Relaxed structures from a DFT study of Ge at the Σ9 (114)[1-10] symmetric tilt grain boundary in bcc Mo

They can include metastable forms and reference structures, such as a clean host or a free molecule. Learned potentials proposed many of the starting structures, and made any amorphous part.

A periodic cell (GeMo143), relaxed in r2SCAN with the first 20 atoms held:
144
Lattice="8.9117 0 0 0 9.4523 0 0 0 27.2938" pbc="T T T"
Mo 1.114 3.699 0.082
Mo 5.57 3.699 0.082
Mo 3.342 8.425 0.082
Mo 7.798 8.425 0.082
Mo 1.114 1.07 0.304
Mo 5.57 1.07 0.304
Mo 3.342 5.796 0.304
Mo 7.798 5.796 0.304
Mo 3.342 3.192 1.466
Mo 7.798 3.192 1.466
Mo 1.114 7.918 1.466
Mo 5.57 7.918 1.466
Mo 3.342 0.528 25.355
Mo 7.798 0.528 25.355
Mo 1.114 5.255 25.355
Mo 5.57 5.255 25.355
Mo 3.342 3.078 26.033
Mo 7.798 3.078 26.033
Mo 1.114 7.804 26.033
Mo 5.57 7.804 26.033
Mo 3.343 0.625 2.092
Mo 7.798 0.625 2.093
Mo 1.114 5.349 2.096
Mo 5.57 5.351 2.094
Mo 1.116 2.662 2.866
Mo 5.571 2.662 2.867
Mo 3.342 7.387 2.868
Mo 7.8 7.387 2.868
Mo 1.115 0.062 3.563
Mo 5.571 0.061 3.562
Mo 3.343 4.786 3.564
Mo 7.799 4.786 3.563
Mo 3.341 2.13 4.359
Mo 7.799 2.129 4.358
Mo 1.115 6.856 4.356
Mo 5.57 6.855 4.356
Mo 1.115 4.253 5.064
Mo 5.571 4.254 5.058
Mo 3.342 8.979 5.057
Mo 7.799 8.979 5.057
Mo 1.114 1.622 5.824
Mo 5.57 1.622 5.822
Mo 3.343 6.348 5.825
Mo 7.798 6.348 5.826
Mo 3.342 3.731 6.541
Mo 7.797 3.732 6.539
Mo 1.114 8.458 6.539
Mo 5.57 8.461 6.537
Mo 3.338 1.089 7.335
Mo 7.801 1.089 7.335
Mo 1.113 5.809 7.332
Mo 5.569 5.814 7.332
Mo 5.569 3.202 8.037
Mo 3.339 7.927 8.038
Mo 7.798 7.928 8.038
Mo 1.113 3.197 8.056
Mo 1.112 0.572 8.794
Mo 5.568 0.58 8.794
Mo 3.34 5.297 8.801
Mo 7.797 5.297 8.801
Mo 3.335 2.694 9.52
Mo 7.803 2.695 9.519
Mo 1.113 7.415 9.503
Mo 5.569 7.42 9.502
Mo 3.344 0.03 10.299
Mo 7.794 0.03 10.299
Mo 1.113 4.759 10.311
Mo 5.568 4.765 10.303
Mo 1.113 2.146 11.043
Mo 5.569 2.17 10.991
Mo 3.338 6.894 11.009
Mo 7.8 6.894 11.009
Mo 3.342 4.189 11.745
Mo 7.795 4.191 11.744
Mo 1.112 8.925 11.731
Mo 5.569 8.925 11.708
Mo 3.343 1.624 12.397
Mo 7.795 1.626 12.398
Mo 1.114 6.382 12.392
Mo 5.569 6.389 12.38
Mo 5.569 1.048 13.731
Ge 1.112 1.081 13.739
Mo 3.346 5.768 13.736
Mo 7.792 5.768 13.735
Mo 1.111 3.726 13.827
Mo 5.566 3.672 13.878
Mo 3.26 8.442 13.959
Mo 7.874 8.442 13.954
Mo 7.786 1.55 15.094
Mo 3.35 1.55 15.094
Mo 1.112 6.28 15.113
Mo 5.568 6.318 15.099
Mo 3.347 4.124 15.722
Mo 7.788 4.125 15.721
Mo 1.112 8.847 15.721
Mo 5.568 8.856 15.74
Mo 1.112 2.071 16.445
Mo 5.569 2.09 16.508
Mo 3.338 6.81 16.497
Mo 7.798 6.809 16.497
Mo 1.113 4.677 17.192
Mo 5.567 4.681 17.189
Mo 3.346 9.405 17.199
Mo 7.791 9.405 17.199
Mo 3.336 2.61 17.982
Mo 7.801 2.61 17.982
Mo 1.113 7.323 17.998
Mo 5.569 7.334 17.994
Mo 1.112 0.482 18.692
Mo 5.568 0.489 18.689
Mo 3.338 5.207 18.69
Mo 7.8 5.207 18.69
Mo 1.113 3.102 19.434
Mo 5.569 3.11 19.453
Mo 3.34 7.836 19.457
Mo 7.798 7.836 19.456
Mo 3.338 1 20.166
Mo 7.801 1 20.166
Mo 1.113 5.718 20.173
Mo 5.569 5.723 20.168
Mo 3.343 3.639 20.964
Mo 7.796 3.639 20.965
Mo 1.114 8.364 20.961
Mo 5.57 8.369 20.963
Mo 1.114 1.524 21.669
Mo 5.57 1.523 21.672
Mo 3.342 6.251 21.671
Mo 7.797 6.251 21.671
Mo 1.114 4.147 22.418
Mo 5.57 4.148 22.425
Mo 3.34 8.875 22.426
Mo 7.8 8.875 22.426
Mo 3.341 2.025 23.144
Mo 7.797 2.025 23.144
Mo 1.114 6.752 23.146
Mo 5.57 6.752 23.144
Mo 3.343 4.684 23.935
Mo 7.799 4.684 23.935
Mo 1.114 9.411 23.933
Mo 5.571 9.41 23.934
Mo 1.115 2.56 24.644
Mo 5.571 2.559 24.645
Mo 3.342 7.286 24.645
Mo 7.799 7.285 24.644

A periodic cell (GeMo143), relaxed in r2SCAN with the first 20 atoms held:
144
Lattice="8.9117 0 0 0 9.4523 0 0 0 27.2938" pbc="T T T"
Mo 1.114 3.699 0.082
Mo 5.57 3.699 0.082
Mo 3.342 8.425 0.082
Mo 7.798 8.425 0.082
Mo 1.114 1.07 0.304
Mo 5.57 1.07 0.304
Mo 3.342 5.796 0.304
Mo 7.798 5.796 0.304
Mo 3.342 3.192 1.466
Mo 7.798 3.192 1.466
Mo 1.114 7.918 1.466
Mo 5.57 7.918 1.466
Mo 3.342 0.528 25.355
Mo 7.798 0.528 25.355
Mo 1.114 5.255 25.355
Mo 5.57 5.255 25.355
Mo 3.342 3.078 26.033
Mo 7.798 3.078 26.033
Mo 1.114 7.804 26.033
Mo 5.57 7.804 26.033
Mo 3.342 0.625 2.093
Mo 7.798 0.624 2.093
Mo 1.114 5.352 2.087
Mo 5.57 5.352 2.088
Mo 1.115 2.662 2.867
Mo 5.57 2.662 2.867
Mo 3.342 7.387 2.866
Mo 7.798 7.389 2.868
Mo 1.115 0.062 3.562
Mo 5.57 0.062 3.562
Mo 3.343 4.786 3.564
Mo 7.798 4.787 3.562
Mo 3.342 2.13 4.354
Mo 7.797 2.13 4.353
Mo 1.114 6.858 4.351
Mo 5.57 6.859 4.351
Mo 1.114 4.256 5.051
Mo 5.57 4.256 5.051
Mo 3.342 8.982 5.057
Mo 7.798 8.981 5.057
Mo 1.115 1.622 5.826
Mo 5.568 1.623 5.826
Mo 3.341 6.35 5.823
Mo 7.797 6.351 5.822
Mo 3.341 3.734 6.541
Mo 7.797 3.736 6.535
Mo 1.113 8.464 6.535
Mo 5.568 8.464 6.535
Mo 3.341 1.089 7.332
Mo 7.796 1.09 7.326
Mo 1.113 5.824 7.315
Mo 5.568 5.824 7.314
Mo 1.114 3.207 8.026
Mo 5.566 3.207 8.027
Mo 3.34 7.932 8.038
Mo 7.795 7.934 8.038
Mo 1.115 0.571 8.813
Mo 5.564 0.571 8.814
Mo 3.339 5.302 8.797
Mo 7.795 5.304 8.797
Mo 3.339 2.686 9.524
Mo 7.795 2.691 9.502
Mo 1.117 7.428 9.505
Mo 5.562 7.428 9.505
Mo 3.34 0.042 10.334
Mo 7.795 0.037 10.303
Mo 1.11 4.776 10.27
Mo 5.568 4.776 10.27
Mo 1.114 2.167 10.986
Mo 5.564 2.167 10.987
Mo 3.34 6.898 10.999
Mo 7.795 6.903 11.002
Mo 3.34 4.203 11.737
Mo 7.795 4.209 11.738
Mo 1.113 8.939 11.806
Mo 5.567 8.94 11.807
Mo 7.795 1.626 12.379
Mo 1.119 6.358 12.384
Mo 5.561 6.359 12.385
Mo 3.339 1.668 12.473
Mo 1.037 3.766 13.408
Mo 5.64 3.768 13.407
Mo 3.337 8.399 13.611
Mo 7.796 8.476 13.58
Mo 1.121 1.148 13.784
Mo 5.56 1.149 13.785
Mo 3.34 5.743 13.766
Mo 7.797 5.812 13.778
Mo 7.796 1.609 15.122
Mo 1.107 6.318 15.117
Mo 5.575 6.316 15.117
Ge 3.339 1.383 15.179
Mo 3.34 4.081 15.732
Mo 1.144 8.88 15.748
Mo 5.535 8.879 15.747
Mo 7.795 4.157 15.778
Mo 1.093 2.092 16.501
Mo 5.586 2.092 16.501
Mo 3.34 6.788 16.488
Mo 7.796 6.855 16.495
Mo 1.116 4.689 17.184
Mo 5.564 4.689 17.184
Mo 7.795 9.42 17.189
Mo 3.34 9.358 17.286
Mo 3.34 2.595 17.937
Mo 7.796 2.629 18.006
Mo 1.107 7.339 17.995
Mo 5.573 7.339 17.995
Mo 1.103 0.489 18.718
Mo 5.577 0.49 18.718
Mo 3.341 5.213 18.697
Mo 7.796 5.219 18.708
Mo 1.116 3.116 19.46
Mo 5.565 3.115 19.459
Mo 3.34 7.823 19.469
Mo 7.796 7.84 19.461
Mo 3.34 1.002 20.183
Mo 7.796 1.003 20.166
Mo 1.115 5.726 20.162
Mo 5.566 5.726 20.162
Mo 3.341 3.632 20.944
Mo 7.797 3.644 20.965
Mo 1.114 8.367 20.97
Mo 5.568 8.367 20.97
Mo 1.113 1.53 21.676
Mo 5.57 1.53 21.676
Mo 3.341 6.249 21.679
Mo 7.797 6.255 21.677
Mo 1.115 4.148 22.429
Mo 5.568 4.148 22.429
Mo 3.342 8.875 22.426
Mo 7.798 8.878 22.429
Mo 3.342 2.029 23.147
Mo 7.798 2.026 23.145
Mo 1.113 6.752 23.144
Mo 5.57 6.752 23.145
Mo 3.342 4.684 23.929
Mo 7.798 4.686 23.936
Mo 1.116 9.412 23.938
Mo 5.569 9.412 23.938
Mo 1.115 2.561 24.647
Mo 5.571 2.56 24.646
Mo 7.799 7.286 24.649
Mo 3.342 7.283 24.653

A periodic cell (GeMo143), relaxed in r2SCAN with the first 20 atoms held:
144
Lattice="8.9117 0 0 0 9.4523 0 0 0 27.2938" pbc="T T T"
Mo 1.114 3.699 0.082
Mo 5.57 3.699 0.082
Mo 3.342 8.425 0.082
Mo 7.798 8.425 0.082
Mo 1.114 1.07 0.304
Mo 5.57 1.07 0.304
Mo 3.342 5.796 0.304
Mo 7.798 5.796 0.304
Mo 3.342 3.192 1.466
Mo 7.798 3.192 1.466
Mo 1.114 7.918 1.466
Mo 5.57 7.918 1.466
Mo 3.342 0.528 25.355
Mo 7.798 0.528 25.355
Mo 1.114 5.255 25.355
Mo 5.57 5.255 25.355
Mo 3.342 3.078 26.033
Mo 7.798 3.078 26.033
Mo 1.114 7.804 26.033
Mo 5.57 7.804 26.033
Mo 3.342 0.622 2.092
Mo 7.798 0.621 2.092
Mo 1.114 5.346 2.09
Mo 5.571 5.346 2.09
Mo 1.116 2.654 2.865
Mo 5.571 2.655 2.865
Mo 3.344 7.378 2.858
Mo 7.799 7.38 2.86
Mo 1.117 0.052 3.561
Mo 5.571 0.051 3.56
Mo 3.343 4.776 3.569
Mo 7.799 4.777 3.562
Mo 3.343 2.12 4.351
Mo 7.798 2.117 4.353
Mo 1.115 6.842 4.352
Mo 5.571 6.842 4.351
Mo 1.115 4.237 5.052
Mo 5.571 4.236 5.053
Mo 3.343 8.964 5.056
Mo 7.799 8.966 5.051
Mo 1.114 1.607 5.82
Mo 5.571 1.607 5.82
Mo 3.343 6.326 5.815
Mo 7.799 6.333 5.817
Mo 7.799 3.715 6.536
Mo 1.115 8.438 6.531
Mo 5.569 8.439 6.531
Mo 3.342 3.704 6.555
Mo 3.342 1.069 7.31
Mo 7.798 1.069 7.328
Mo 1.117 5.794 7.331
Mo 5.567 5.793 7.331
Mo 1.116 3.181 8.03
Mo 5.567 3.181 8.03
Mo 3.342 7.889 8.021
Mo 7.797 7.906 8.029
Mo 1.105 0.547 8.777
Mo 5.578 0.548 8.777
Mo 3.342 5.273 8.794
Mo 7.798 5.277 8.785
Mo 7.798 2.677 9.492
Mo 1.109 7.389 9.502
Mo 5.576 7.389 9.502
Mo 3.342 2.644 9.555
Mo 3.343 9.407 10.203
Mo 7.798 0.014 10.302
Mo 1.119 4.737 10.303
Mo 5.565 4.736 10.303
Mo 1.098 2.134 10.993
Mo 5.588 2.134 10.994
Mo 3.343 6.833 11.005
Mo 7.798 6.895 10.997
Mo 3.342 4.12 11.745
Mo 7.798 4.187 11.706
Mo 1.144 8.91 11.736
Mo 5.54 8.909 11.736
Ge 3.343 1.421 12.323
Mo 7.799 1.639 12.379
Mo 1.108 6.343 12.379
Mo 5.579 6.341 12.38
Mo 1.117 1.121 13.714
Mo 5.569 1.12 13.713
Mo 3.343 5.734 13.723
Mo 7.799 5.794 13.714
Mo 3.339 8.384 13.891
Mo 7.796 8.451 13.892
Mo 1.04 3.74 14.072
Mo 5.639 3.74 14.073
Mo 3.341 1.624 15.026
Mo 7.796 1.584 15.118
Mo 1.12 6.316 15.109
Mo 5.563 6.316 15.109
Mo 3.341 4.154 15.748
Mo 1.112 8.889 15.688
Mo 5.569 8.89 15.689
Mo 7.796 4.159 15.75
Mo 1.116 2.109 16.509
Mo 5.565 2.11 16.51
Mo 3.341 6.839 16.497
Mo 7.797 6.843 16.495
Mo 1.113 4.713 17.221
Mo 5.568 4.712 17.221
Mo 3.341 9.432 17.159
Mo 7.797 9.427 17.19
Mo 3.341 2.622 17.971
Mo 7.797 2.627 17.996
Mo 1.119 7.363 17.992
Mo 5.564 7.363 17.992
Mo 1.116 0.501 18.683
Mo 5.566 0.501 18.684
Mo 3.341 5.231 18.698
Mo 7.797 5.233 18.698
Mo 1.116 3.128 19.465
Mo 5.567 3.129 19.465
Mo 3.341 7.854 19.454
Mo 7.798 7.856 19.454
Mo 3.342 1.01 20.162
Mo 7.798 1.011 20.169
Mo 1.113 5.745 20.18
Mo 5.57 5.745 20.18
Mo 3.342 3.652 20.96
Mo 7.798 3.654 20.967
Mo 1.115 8.381 20.967
Mo 5.57 8.381 20.967
Mo 1.115 1.536 21.671
Mo 5.569 1.536 21.671
Mo 3.342 6.263 21.673
Mo 7.798 6.264 21.675
Mo 1.114 4.159 22.43
Mo 5.571 4.159 22.43
Mo 3.343 8.885 22.425
Mo 7.798 8.885 22.425
Mo 3.342 2.033 23.144
Mo 7.798 2.033 23.146
Mo 1.114 6.762 23.148
Mo 5.57 6.761 23.148
Mo 3.342 4.688 23.933
Mo 7.799 4.689 23.935
Mo 1.115 9.417 23.935
Mo 5.57 9.417 23.936
Mo 1.116 2.563 24.646
Mo 5.57 2.563 24.645
Mo 3.343 7.289 24.644
Mo 7.799 7.29 24.645

A periodic cell (GeMo143), relaxed in r2SCAN with the first 20 atoms held:
144
Lattice="8.9117 0 0 0 9.4523 0 0 0 27.2938" pbc="T T T"
Mo 1.114 3.699 0.082
Mo 5.57 3.699 0.082
Mo 3.342 8.425 0.082
Mo 7.798 8.425 0.082
Mo 1.114 1.07 0.304
Mo 5.57 1.07 0.304
Mo 3.342 5.796 0.304
Mo 7.798 5.796 0.304
Mo 3.342 3.192 1.466
Mo 7.798 3.192 1.466
Mo 1.114 7.918 1.466
Mo 5.57 7.918 1.466
Mo 3.342 0.528 25.355
Mo 7.798 0.528 25.355
Mo 1.114 5.255 25.355
Mo 5.57 5.255 25.355
Mo 3.342 3.078 26.033
Mo 7.798 3.078 26.033
Mo 1.114 7.804 26.033
Mo 5.57 7.804 26.033
Mo 3.342 0.617 2.089
Mo 7.798 0.617 2.09
Mo 1.114 5.343 2.088
Mo 5.57 5.344 2.088
Mo 1.115 2.648 2.861
Mo 5.571 2.647 2.861
Mo 3.343 7.374 2.861
Mo 7.799 7.374 2.861
Mo 1.115 0.043 3.56
Mo 5.571 0.043 3.56
Mo 3.343 4.769 3.559
Mo 7.799 4.77 3.558
Mo 3.342 2.108 4.347
Mo 7.799 2.109 4.347
Mo 1.115 6.835 4.345
Mo 5.57 6.835 4.345
Mo 1.115 4.228 5.047
Mo 5.57 4.228 5.047
Mo 3.343 8.953 5.049
Mo 7.799 8.953 5.048
Mo 1.114 1.591 5.814
Mo 5.571 1.591 5.814
Mo 3.342 6.319 5.816
Mo 7.798 6.318 5.816
Mo 3.342 3.699 6.526
Mo 7.798 3.7 6.527
Mo 1.114 8.425 6.529
Mo 5.57 8.425 6.529
Mo 3.342 1.047 7.316
Mo 7.798 1.048 7.315
Mo 1.114 5.778 7.309
Mo 5.569 5.779 7.308
Mo 1.115 3.159 8.02
Mo 5.569 3.158 8.02
Mo 3.341 7.882 8.025
Mo 7.798 7.885 8.024
Mo 1.114 0.52 8.791
Mo 5.568 0.52 8.791
Mo 3.341 5.25 8.792
Mo 7.797 5.249 8.79
Mo 3.342 2.638 9.493
Mo 7.797 2.638 9.492
Mo 1.113 7.364 9.499
Mo 5.57 7.364 9.499
Mo 1.114 4.713 10.268
Mo 5.569 4.713 10.268
Mo 3.341 9.428 10.287
Mo 7.798 9.428 10.286
Mo 1.112 2.101 10.978
Mo 5.571 2.101 10.978
Mo 3.342 6.826 10.99
Mo 7.798 6.829 10.982
Mo 3.342 4.135 11.74
Mo 7.799 4.136 11.723
Mo 1.111 8.854 11.752
Mo 5.575 8.854 11.751
Mo 3.343 1.547 12.373
Mo 7.798 1.565 12.373
Mo 1.103 6.28 12.394
Mo 5.582 6.28 12.393
Mo 1.163 3.647 13.425
Mo 5.519 3.646 13.425
Mo 7.795 8.337 13.562
Mo 3.341 8.358 13.599
Mo 1.112 1.023 13.76
Mo 5.576 1.024 13.759
Mo 3.344 5.75 13.768
Mo 7.799 5.717 13.76
Mo 3.343 1.632 15.103
Mo 7.798 1.589 15.109
Mo 1.117 6.311 15.138
Mo 5.57 6.309 15.139
Ge 7.799 4.141 15.796
Mo 3.342 4.164 15.806
Mo 1.113 8.871 15.76
Mo 5.571 8.872 15.759
Mo 1.095 2.156 16.485
Mo 5.588 2.156 16.484
Mo 7.798 6.842 16.508
Mo 3.342 6.864 16.49
Mo 3.342 0.013 17.18
Mo 7.797 9.447 17.181
Mo 1.147 4.737 17.255
Mo 5.537 4.737 17.254
Mo 3.342 2.642 18
Mo 7.798 2.646 18.02
Mo 1.119 7.387 18
Mo 5.565 7.387 18
Mo 1.113 0.525 18.699
Mo 5.57 0.525 18.698
Mo 7.797 5.246 18.687
Mo 3.342 5.256 18.72
Mo 1.121 3.143 19.471
Mo 5.563 3.142 19.471
Mo 3.341 7.871 19.459
Mo 7.798 7.877 19.461
Mo 3.341 1.026 20.167
Mo 7.797 1.025 20.17
Mo 1.11 5.762 20.19
Mo 5.573 5.762 20.19
Mo 3.343 3.667 20.972
Mo 7.798 3.664 20.978
Mo 1.111 8.395 20.97
Mo 5.573 8.395 20.97
Mo 1.115 1.549 21.677
Mo 5.569 1.549 21.678
Mo 3.342 6.277 21.673
Mo 7.798 6.272 21.66
Mo 1.113 4.169 22.432
Mo 5.571 4.169 22.431
Mo 3.342 8.893 22.428
Mo 7.798 8.892 22.429
Mo 3.342 2.041 23.144
Mo 7.798 2.042 23.143
Mo 1.113 6.767 23.154
Mo 5.571 6.767 23.155
Mo 3.343 4.696 23.943
Mo 7.798 4.695 23.942
Mo 1.116 9.424 23.939
Mo 5.57 9.424 23.938
Mo 1.115 2.567 24.65
Mo 3.343 7.294 24.647
Mo 7.798 7.294 24.639
Mo 5.571 2.567 24.651

A periodic cell (GeMo143), relaxed in r2SCAN with the first 20 atoms held:
144
Lattice="8.9117 0 0 0 9.4523 0 0 0 27.2938" pbc="T T T"
Mo 1.114 3.699 0.082
Mo 5.57 3.699 0.082
Mo 3.342 8.425 0.082
Mo 7.798 8.425 0.082
Mo 1.114 1.07 0.304
Mo 5.57 1.07 0.304
Mo 3.342 5.796 0.304
Mo 7.798 5.796 0.304
Mo 3.342 3.192 1.466
Mo 7.798 3.192 1.466
Mo 1.114 7.918 1.466
Mo 5.57 7.918 1.466
Mo 3.342 0.528 25.355
Mo 7.798 0.528 25.355
Mo 1.114 5.255 25.355
Mo 5.57 5.255 25.355
Mo 3.342 3.078 26.033
Mo 7.798 3.078 26.033
Mo 1.114 7.804 26.033
Mo 5.57 7.804 26.033
Mo 3.342 0.626 2.089
Mo 7.798 0.627 2.087
Mo 1.116 5.355 2.087
Mo 5.569 5.354 2.088
Mo 1.115 2.663 2.861
Mo 5.571 2.664 2.861
Mo 3.344 7.392 2.865
Mo 7.799 7.39 2.871
Mo 1.115 0.066 3.558
Mo 5.571 0.067 3.558
Mo 3.343 4.792 3.554
Mo 7.799 4.791 3.555
Mo 1.114 6.862 4.345
Mo 5.571 6.862 4.343
Mo 3.343 2.135 4.352
Mo 7.799 2.136 4.354
Mo 1.114 4.262 5.047
Mo 5.571 4.262 5.048
Mo 3.342 8.986 5.053
Mo 7.799 8.986 5.05
Mo 1.115 1.631 5.817
Mo 5.57 1.63 5.817
Mo 3.342 6.357 5.822
Mo 7.799 6.351 5.834
Mo 3.342 3.743 6.529
Mo 7.798 3.741 6.524
Mo 1.111 8.47 6.53
Mo 5.573 8.47 6.529
Mo 3.341 1.097 7.325
Mo 7.796 1.095 7.322
Mo 1.11 5.833 7.303
Mo 5.573 5.834 7.302
Mo 1.12 3.212 8.017
Mo 5.563 3.213 8.018
Mo 3.341 7.94 8.032
Mo 7.798 7.946 8.027
Mo 1.112 0.588 8.793
Mo 5.569 0.587 8.794
Mo 3.341 5.317 8.775
Mo 7.797 5.309 8.805
Mo 3.342 2.695 9.496
Mo 7.798 2.7 9.473
Mo 1.118 7.441 9.495
Mo 5.565 7.441 9.495
Mo 1.145 4.788 10.236
Mo 5.537 4.788 10.235
Mo 7.798 0.045 10.307
Mo 3.341 0.064 10.306
Mo 1.097 2.201 11.009
Mo 5.588 2.201 11.008
Mo 3.343 6.91 11.005
Mo 7.798 6.887 10.986
Mo 3.342 4.199 11.683
Ge 7.797 4.176 11.689
Mo 1.112 8.908 11.719
Mo 5.572 8.908 11.721
Mo 7.799 1.624 12.39
Mo 3.343 1.657 12.391
Mo 1.117 6.341 12.356
Mo 5.57 6.341 12.356
Mo 1.11 1.017 13.728
Mo 5.575 1.019 13.728
Mo 3.342 5.747 13.721
Mo 7.8 5.717 13.731
Mo 7.792 8.333 13.946
Mo 3.34 8.357 13.929
Mo 1.166 3.635 14.06
Mo 5.513 3.637 14.065
Mo 3.34 1.515 15.118
Mo 7.796 1.533 15.12
Mo 1.1 6.25 15.1
Mo 5.581 6.248 15.1
Mo 3.34 4.099 15.746
Mo 1.108 8.819 15.737
Mo 5.572 8.818 15.734
Mo 7.796 4.099 15.76
Mo 1.11 2.056 16.515
Mo 5.569 2.055 16.516
Mo 3.34 6.779 16.505
Mo 7.796 6.784 16.514
Mo 1.112 4.662 17.222
Mo 5.568 4.662 17.222
Mo 3.341 9.379 17.204
Mo 7.796 9.379 17.206
Mo 3.341 2.585 18.003
Mo 7.797 2.585 18.003
Mo 1.113 7.311 17.997
Mo 5.569 7.311 17.997
Mo 1.113 0.461 18.702
Mo 5.568 0.461 18.701
Mo 3.341 5.19 18.702
Mo 7.796 5.189 18.703
Mo 1.115 3.091 19.469
Mo 5.568 3.091 19.469
Mo 3.341 7.816 19.465
Mo 7.797 7.818 19.467
Mo 3.341 0.979 20.178
Mo 7.797 0.979 20.179
Mo 1.114 5.709 20.185
Mo 5.568 5.71 20.185
Mo 3.342 3.626 20.974
Mo 7.798 3.627 20.974
Mo 1.115 8.352 20.971
Mo 5.569 8.352 20.971
Mo 1.113 1.513 21.68
Mo 5.569 1.513 21.681
Mo 3.342 6.24 21.678
Mo 7.798 6.24 21.678
Mo 1.115 4.139 22.433
Mo 5.569 4.139 22.433
Mo 3.342 8.864 22.432
Mo 7.798 8.865 22.432
Mo 3.342 2.018 23.149
Mo 7.798 2.018 23.149
Mo 1.114 6.745 23.151
Mo 5.57 6.745 23.151
Mo 3.343 4.679 23.939
Mo 7.798 4.679 23.939
Mo 1.114 9.405 23.937
Mo 5.571 9.405 23.937
Mo 1.115 2.555 24.648
Mo 5.571 2.555 24.649
Mo 3.343 7.282 24.648
Mo 7.798 7.281 24.649

A periodic cell (GeMo143), relaxed in r2SCAN with the first 20 atoms held:
144
Lattice="8.9117 0 0 0 9.4523 0 0 0 27.2938" pbc="T T T"
Mo 1.114 3.699 0.082
Mo 5.57 3.699 0.082
Mo 3.342 8.425 0.082
Mo 7.798 8.425 0.082
Mo 1.114 1.07 0.304
Mo 5.57 1.07 0.304
Mo 3.342 5.796 0.304
Mo 7.798 5.796 0.304
Mo 3.342 3.192 1.466
Mo 7.798 3.192 1.466
Mo 1.114 7.918 1.466
Mo 5.57 7.918 1.466
Mo 3.342 0.528 25.355
Mo 7.798 0.528 25.355
Mo 1.114 5.255 25.355
Mo 5.57 5.255 25.355
Mo 3.342 3.078 26.033
Mo 7.798 3.078 26.033
Mo 1.114 7.804 26.033
Mo 5.57 7.804 26.033
Mo 3.342 0.619 2.091
Mo 7.798 0.619 2.091
Mo 1.114 5.346 2.091
Mo 5.57 5.345 2.092
Mo 1.115 2.653 2.864
Mo 5.571 2.653 2.865
Mo 3.343 7.38 2.864
Mo 7.799 7.379 2.865
Mo 1.115 0.05 3.563
Mo 5.571 0.051 3.561
Mo 3.343 4.777 3.561
Mo 7.799 4.777 3.562
Mo 3.342 2.117 4.352
Mo 7.798 2.117 4.351
Mo 1.115 6.844 4.352
Mo 5.57 6.844 4.35
Mo 1.115 4.238 5.053
Mo 5.571 4.239 5.053
Mo 3.343 8.965 5.054
Mo 7.8 8.965 5.054
Mo 1.115 1.604 5.82
Mo 5.571 1.604 5.821
Mo 3.341 6.331 5.82
Mo 7.8 6.331 5.82
Mo 3.342 3.714 6.531
Mo 7.798 3.714 6.532
Mo 1.114 8.441 6.535
Mo 5.57 8.44 6.534
Mo 3.341 1.066 7.323
Mo 7.799 1.067 7.323
Mo 1.114 5.795 7.321
Mo 5.57 5.794 7.32
Mo 1.114 3.179 8.033
Mo 5.569 3.178 8.031
Mo 3.343 7.904 8.034
Mo 7.796 7.904 8.033
Mo 1.113 0.543 8.798
Mo 5.569 0.546 8.797
Mo 3.344 5.273 8.793
Mo 7.794 5.273 8.793
Mo 3.341 2.664 9.501
Mo 7.798 2.664 9.501
Mo 1.113 7.387 9.509
Mo 5.57 7.391 9.505
Mo 3.342 0.003 10.295
Mo 7.797 0.003 10.295
Mo 1.114 4.73 10.283
Mo 5.569 4.735 10.286
Mo 1.114 2.122 10.992
Mo 5.569 2.134 10.993
Mo 3.34 6.853 10.998
Mo 7.799 6.853 10.997
Mo 3.342 4.157 11.732
Mo 7.798 4.157 11.73
Mo 5.57 8.878 11.743
Mo 1.114 8.888 11.757
Mo 3.354 1.598 12.388
Mo 7.786 1.598 12.387
Mo 1.114 6.314 12.408
Mo 5.571 6.314 12.377
Mo 1.114 3.664 13.457
Mo 3.315 8.38 13.636
Mo 7.818 8.38 13.643
Mo 1.115 1.049 13.754
Mo 5.572 1.016 13.759
Mo 3.341 5.744 13.762
Mo 7.802 5.744 13.762
Mo 5.568 3.657 13.918
Mo 3.339 1.6 15.115
Mo 7.802 1.601 15.116
Mo 1.115 6.316 15.13
Mo 5.57 6.327 15.103
Mo 1.115 8.856 15.738
Mo 3.35 4.144 15.774
Mo 7.789 4.144 15.774
Mo 5.57 8.856 15.769
Mo 1.113 2.106 16.488
Mo 5.569 2.104 16.497
Mo 3.332 6.821 16.51
Mo 7.808 6.82 16.51
Mo 5.569 4.701 17.187
Mo 3.341 9.431 17.193
Mo 7.798 9.431 17.191
Ge 1.113 4.703 17.268
Mo 3.324 2.644 17.992
Mo 7.815 2.644 17.993
Mo 1.114 7.384 17.995
Mo 5.569 7.374 17.997
Mo 1.113 0.502 18.705
Mo 5.57 0.526 18.697
Mo 3.374 5.243 18.73
Mo 7.764 5.244 18.729
Mo 1.113 3.109 19.492
Mo 5.57 3.124 19.464
Mo 3.35 7.856 19.461
Mo 7.79 7.856 19.461
Mo 1.114 5.735 20.146
Mo 3.342 1.01 20.168
Mo 7.797 1.01 20.168
Mo 5.57 5.744 20.173
Mo 3.349 3.655 20.973
Mo 7.792 3.655 20.973
Mo 1.114 8.383 20.967
Mo 5.57 8.382 20.971
Mo 1.113 1.537 21.676
Mo 5.569 1.54 21.677
Mo 3.339 6.27 21.682
Mo 7.801 6.27 21.682
Mo 1.114 4.16 22.431
Mo 5.57 4.163 22.427
Mo 3.337 8.887 22.426
Mo 7.803 8.887 22.426
Mo 3.341 2.034 23.145
Mo 7.798 2.034 23.146
Mo 1.115 6.755 23.134
Mo 5.57 6.761 23.14
Mo 3.342 4.692 23.938
Mo 7.799 4.692 23.938
Mo 1.115 9.414 23.94
Mo 5.57 9.416 23.939
Mo 1.115 2.563 24.644
Mo 5.571 2.564 24.647
Mo 3.341 7.289 24.654
Mo 7.8 7.289 24.654
